Relaxed surfaces of MgCdTe2 (P-4m2)

Miller indices refer to the conventional cell with roughly a = 4.6 Å, c = 6.5 Å. A slab's termination, or an adsorbate's site, needn't be the most stable one. Unless it was free, the lattice is the bulk crystal's, which may come from another functional.

A (112) slab with H added as an adsorbate (4 Cd, 1 H, 4 Mg and 8 Te atoms), relaxed in RPBE with the first 8 atoms held:
17
Lattice="6.6586 0 0 0 9.398 0 0 0 21.4931" pbc="T T F"
Te 1.725 9.365 5.731
Te 1.658 4.724 5.797
Cd 3.001 2.356 6.572
Mg 2.992 7.034 6.597
Cd 0.171 9.375 8.127
Mg 0.149 4.681 8.17
Te 5.143 2.355 8.449
Te 5.136 7.003 8.382
Te 1.806 0.027 10.541
Te 1.838 4.643 10.558
Mg 3.497 2.338 10.811
Cd 3.482 7.037 10.846
Mg 6.372 0.063 12.316
Cd 6.487 4.287 12.657
Te 4.818 2.074 13.287
H 5.676 5.938 13.269
Te 4.712 7.567 13.386

A (112) slab with H added as an adsorbate (4 Cd, 1 H, 4 Mg and 8 Te atoms), relaxed in RPBE with the first 8 atoms held:
17
Lattice="6.6586 0 0 0 9.398 0 0 0 21.4931" pbc="T T F"
Te 1.725 9.365 5.731
Te 1.658 4.724 5.797
Cd 3.001 2.356 6.572
Mg 2.992 7.034 6.597
Cd 0.171 9.375 8.127
Mg 0.149 4.681 8.17
Te 5.143 2.355 8.449
Te 5.136 7.003 8.382
Te 2.038 4.649 10.383
Te 1.738 9.39 10.625
Mg 3.529 2.221 10.849
Cd 3.577 7.115 10.897
H 0.854 4.64 11.868
Mg 6.336 9.365 12.512
Cd 5.951 4.628 13.07
Te 4.74 2.041 13.36
Te 4.811 7.257 13.436

A (112) slab with H added as an adsorbate (4 Cd, 1 H, 4 Mg and 8 Te atoms, net moment 1 μB), relaxed in RPBE with the first 8 atoms held:
17
Lattice="6.6586 0 0 0 9.398 0 0 0 21.4931" pbc="T T F"
Te 1.725 9.365 5.731
Te 1.658 4.724 5.797
Cd 3.001 2.356 6.572
Mg 2.992 7.034 6.597
Cd 0.171 9.375 8.127
Mg 0.149 4.681 8.17
Te 5.143 2.355 8.449
Te 5.136 7.003 8.382
Te 1.856 4.535 10.536
Te 1.766 9.302 10.634
Mg 3.515 2.15 10.837
Cd 3.494 6.964 10.865
H 4.946 0.867 11.324
Mg 6.204 9.246 12.314
Cd 6.41 4.662 12.412
Te 5.034 2.337 13.339
Te 5.007 6.942 13.306

A (112) slab (4 Cd, 4 Mg and 8 Te atoms), relaxed in RPBE with the first 8 atoms held:
16
Lattice="6.6586 0 0 0 9.398 0 0 0 21.4931" pbc="T T F"
Te 1.725 9.365 5.731
Te 1.658 4.724 5.797
Cd 3.001 2.356 6.572
Mg 2.992 7.034 6.597
Cd 0.171 9.375 8.127
Mg 0.149 4.681 8.17
Te 5.143 2.355 8.449
Te 5.136 7.003 8.382
Te 1.812 4.664 10.543
Te 1.81 0.016 10.611
Mg 3.479 2.339 10.822
Cd 3.502 7.038 10.87
Cd 6.327 4.665 12.42
Mg 6.326 9.393 12.393
Te 4.984 2.298 13.197
Te 5.062 7.059 13.261
